Relaxed structures from a DFT study of H2 adsorbed on Ru(0001), with a quarter layer of O in hcp hollows (2×2)

They can include metastable forms and reference structures, such as a clean host or a free molecule. Learned potentials proposed many of the starting structures, and made any amorphous part.

A slab (H2O4Ru64), relaxed in r2SCAN+rVV10 with the first 32 atoms held:
70
Lattice="10.788 0 0 -5.394 9.3427 0 0 0 24" pbc="T T F"
Ru 0 1.557 5
Ru 2.697 1.557 5
Ru 5.394 1.557 5
Ru 8.091 1.557 5
Ru -1.349 3.893 5
Ru 1.349 3.893 5
Ru 4.045 3.893 5
Ru 6.743 3.893 5
Ru -2.697 6.229 5
Ru 0 6.229 5
Ru 2.697 6.229 5
Ru 5.394 6.229 5
Ru -4.045 8.564 5
Ru -1.349 8.564 5
Ru 1.349 8.564 5
Ru 4.045 8.564 5
Ru 1.349 0.779 7.126
Ru 4.045 0.779 7.126
Ru 6.743 0.779 7.126
Ru 9.44 0.779 7.126
Ru 0 3.114 7.126
Ru 2.697 3.114 7.126
Ru 5.394 3.114 7.126
Ru 8.091 3.114 7.126
Ru -1.349 5.45 7.126
Ru 1.349 5.45 7.126
Ru 4.045 5.45 7.126
Ru 6.743 5.45 7.126
Ru -2.697 7.786 7.126
Ru 0 7.786 7.126
Ru 2.697 7.786 7.126
Ru 5.394 7.786 7.126
Ru 0.012 1.555 9.214
Ru 5.4 1.554 9.214
Ru -2.689 6.224 9.218
Ru 2.704 6.22 9.214
Ru 2.704 1.523 9.268
Ru 8.097 1.528 9.269
Ru -1.318 3.9 9.275
Ru 1.315 3.912 9.252
Ru 4.079 3.904 9.267
Ru 6.718 3.905 9.273
Ru 0.009 6.199 9.275
Ru 5.4 6.199 9.275
Ru -4.017 8.574 9.275
Ru -1.371 8.58 9.273
Ru 1.377 8.574 9.269
Ru 4.023 8.577 9.267
Ru 2.704 3.11 11.327
Ru 8.093 3.114 11.265
Ru 0.001 7.784 11.265
Ru 5.395 7.785 11.266
Ru 1.429 0.72 11.36
Ru 3.977 0.725 11.361
Ru 6.831 0.727 11.358
Ru 9.363 0.732 11.357
Ru -0.011 3.198 11.359
Ru 5.406 3.2 11.361
Ru -1.264 5.401 11.361
Ru 1.271 5.417 11.359
Ru 4.137 5.41 11.36
Ru 6.67 5.406 11.363
Ru -2.696 7.87 11.363
Ru 2.699 7.875 11.357
O 0 1.545 12.489
O 5.417 1.544 12.49
O -2.687 6.223 12.496
O 2.707 6.235 12.489
H 3 2.947 13.048
H 2.235 3.374 12.993

A slab (H2O4Ru64), relaxed in rev-vdW-DF2 with the first 32 atoms held:
70
Lattice="10.8452 0 0 -5.4226 9.3922 0 0 0 24.1272" pbc="T T F"
Ru 0 1.565 5.027
Ru 2.711 1.565 5.027
Ru 5.423 1.565 5.027
Ru 8.134 1.565 5.027
Ru -1.356 3.914 5.027
Ru 1.356 3.914 5.027
Ru 4.066 3.914 5.027
Ru 6.779 3.914 5.027
Ru -2.711 6.262 5.027
Ru 0 6.262 5.027
Ru 2.711 6.262 5.027
Ru 5.423 6.262 5.027
Ru -4.066 8.609 5.027
Ru -1.356 8.609 5.027
Ru 1.356 8.609 5.027
Ru 4.066 8.609 5.027
Ru 1.356 0.783 7.164
Ru 4.066 0.783 7.164
Ru 6.779 0.783 7.164
Ru 9.49 0.783 7.164
Ru 0 3.131 7.164
Ru 2.711 3.131 7.164
Ru 5.423 3.131 7.164
Ru 8.134 3.131 7.164
Ru -1.356 5.479 7.164
Ru 1.356 5.479 7.164
Ru 4.066 5.479 7.164
Ru 6.779 5.479 7.164
Ru -2.711 7.827 7.164
Ru 0 7.827 7.164
Ru 2.711 7.827 7.164
Ru 5.423 7.827 7.164
Ru 2.718 1.533 9.316
Ru 8.14 1.538 9.316
Ru 0.011 1.564 9.264
Ru 5.429 1.562 9.265
Ru -1.327 3.92 9.322
Ru 1.323 3.932 9.302
Ru 4.099 3.924 9.316
Ru 6.754 3.925 9.32
Ru 0.008 6.234 9.322
Ru 5.427 6.234 9.322
Ru -2.704 6.257 9.269
Ru 2.718 6.254 9.264
Ru -4.041 8.62 9.322
Ru -1.377 8.625 9.32
Ru 1.382 8.619 9.316
Ru 4.046 8.621 9.314
Ru 8.136 3.131 11.327
Ru 0.001 7.826 11.327
Ru 5.424 7.827 11.327
Ru 1.435 0.724 11.418
Ru 4.001 0.73 11.42
Ru 6.866 0.732 11.418
Ru 9.415 0.738 11.417
Ru 2.718 3.127 11.384
Ru -0.012 3.213 11.418
Ru 5.435 3.214 11.42
Ru -1.273 5.431 11.42
Ru 1.279 5.449 11.418
Ru 4.157 5.44 11.418
Ru 6.707 5.437 11.422
Ru -2.711 7.91 11.422
Ru 2.712 7.914 11.417
O 0 1.554 12.556
O 5.444 1.553 12.557
O -2.702 6.256 12.562
O 2.722 6.267 12.556
H 3.009 2.959 13.134
H 2.254 3.395 13.08

A slab (H2O4Ru64), relaxed in vdW-DF2 with the first 32 atoms held:
70
Lattice="11.1785 0 0 -5.5893 9.6809 0 0 0 24.8688" pbc="T T F"
Ru 0 1.613 5.181
Ru 2.795 1.613 5.181
Ru 5.589 1.613 5.181
Ru 8.384 1.613 5.181
Ru -1.398 4.034 5.181
Ru 1.398 4.034 5.181
Ru 4.191 4.034 5.181
Ru 6.987 4.034 5.181
Ru -2.795 6.455 5.181
Ru 0 6.455 5.181
Ru 2.795 6.455 5.181
Ru 5.589 6.455 5.181
Ru -4.191 8.874 5.181
Ru -1.398 8.874 5.181
Ru 1.398 8.874 5.181
Ru 4.191 8.874 5.181
Ru 1.398 0.807 7.384
Ru 4.191 0.807 7.384
Ru 6.987 0.807 7.384
Ru 9.782 0.807 7.384
Ru 0 3.227 7.384
Ru 2.795 3.227 7.384
Ru 5.589 3.227 7.384
Ru 8.384 3.227 7.384
Ru -1.398 5.647 7.384
Ru 1.398 5.647 7.384
Ru 4.191 5.647 7.384
Ru 6.987 5.647 7.384
Ru -2.795 8.068 7.384
Ru 0 8.068 7.384
Ru 2.795 8.068 7.384
Ru 5.589 8.068 7.384
Ru 0.009 1.612 9.541
Ru 5.594 1.611 9.541
Ru -2.788 6.45 9.544
Ru 2.801 6.447 9.541
Ru 2.8 1.58 9.612
Ru 8.39 1.58 9.606
Ru -1.364 4.044 9.61
Ru 4.224 4.046 9.612
Ru 6.957 4.048 9.606
Ru 1.365 4.052 9.6
Ru 0.007 6.42 9.61
Ru 5.594 6.42 9.61
Ru -4.16 8.888 9.61
Ru -1.425 8.893 9.606
Ru 1.429 8.887 9.606
Ru 4.165 8.889 9.602
Ru 2.8 3.224 11.735
Ru 8.385 3.228 11.666
Ru 0.001 8.068 11.666
Ru 5.589 8.068 11.666
Ru 1.489 0.737 11.772
Ru 4.112 0.743 11.771
Ru 7.087 0.749 11.775
Ru 9.693 0.755 11.774
Ru -0.014 3.327 11.77
Ru 5.604 3.328 11.771
Ru -1.302 5.592 11.776
Ru 1.304 5.611 11.77
Ru 4.299 5.603 11.772
Ru 6.903 5.599 11.776
Ru -2.795 8.165 11.776
Ru 2.795 8.171 11.774
O 0.005 1.605 12.896
O 5.605 1.605 12.898
O -2.786 6.449 12.906
O 2.804 6.454 12.896
H 2.41 3.449 13.621
H 3.093 3.055 13.651

A slab (H2O4Ru64), relaxed in RPBE with the first 32 atoms held:
70
Lattice="10.939 0 0 -5.4695 9.4735 0 0 0 24.336" pbc="T T F"
Ru 0 1.579 5.07
Ru 2.735 1.579 5.07
Ru 5.47 1.579 5.07
Ru 8.204 1.579 5.07
Ru -1.368 3.947 5.07
Ru 1.368 3.947 5.07
Ru 4.102 3.947 5.07
Ru 6.837 3.947 5.07
Ru -2.735 6.316 5.07
Ru 0 6.316 5.07
Ru 2.735 6.316 5.07
Ru 5.469 6.316 5.07
Ru -4.102 8.684 5.07
Ru -1.368 8.684 5.07
Ru 1.368 8.684 5.07
Ru 4.102 8.684 5.07
Ru 1.368 0.79 7.226
Ru 4.102 0.79 7.226
Ru 6.837 0.79 7.226
Ru 9.572 0.79 7.226
Ru 0 3.158 7.226
Ru 2.735 3.158 7.226
Ru 5.469 3.158 7.226
Ru 8.204 3.158 7.226
Ru -1.368 5.526 7.226
Ru 1.368 5.526 7.226
Ru 4.102 5.526 7.226
Ru 6.837 5.526 7.226
Ru -2.735 7.895 7.226
Ru 0 7.895 7.226
Ru 2.735 7.895 7.226
Ru 5.47 7.895 7.226
Ru 0.011 1.578 9.34
Ru 5.475 1.576 9.34
Ru -2.728 6.311 9.344
Ru 2.742 6.307 9.34
Ru 2.741 1.544 9.399
Ru 8.21 1.549 9.398
Ru -1.336 3.955 9.405
Ru 1.333 3.967 9.385
Ru 4.136 3.959 9.399
Ru 6.81 3.96 9.403
Ru 0.008 6.285 9.405
Ru 5.474 6.286 9.405
Ru -4.073 8.696 9.405
Ru -1.391 8.701 9.403
Ru 1.396 8.695 9.398
Ru 4.079 8.697 9.396
Ru 8.206 3.159 11.419
Ru 0.001 7.893 11.419
Ru 5.471 7.894 11.419
Ru 1.447 0.73 11.517
Ru 4.034 0.736 11.519
Ru 6.925 0.739 11.515
Ru 9.495 0.744 11.514
Ru -0.012 3.242 11.517
Ru 2.742 3.154 11.482
Ru 5.481 3.244 11.519
Ru -1.284 5.479 11.518
Ru 1.289 5.495 11.517
Ru 4.193 5.487 11.517
Ru 6.764 5.484 11.52
Ru -2.734 7.979 11.52
Ru 2.735 7.985 11.514
O -0.004 1.565 12.664
O 5.495 1.565 12.665
O -2.726 6.311 12.671
O 2.745 6.326 12.664
H 3.033 2.986 13.235
H 2.284 3.418 13.184
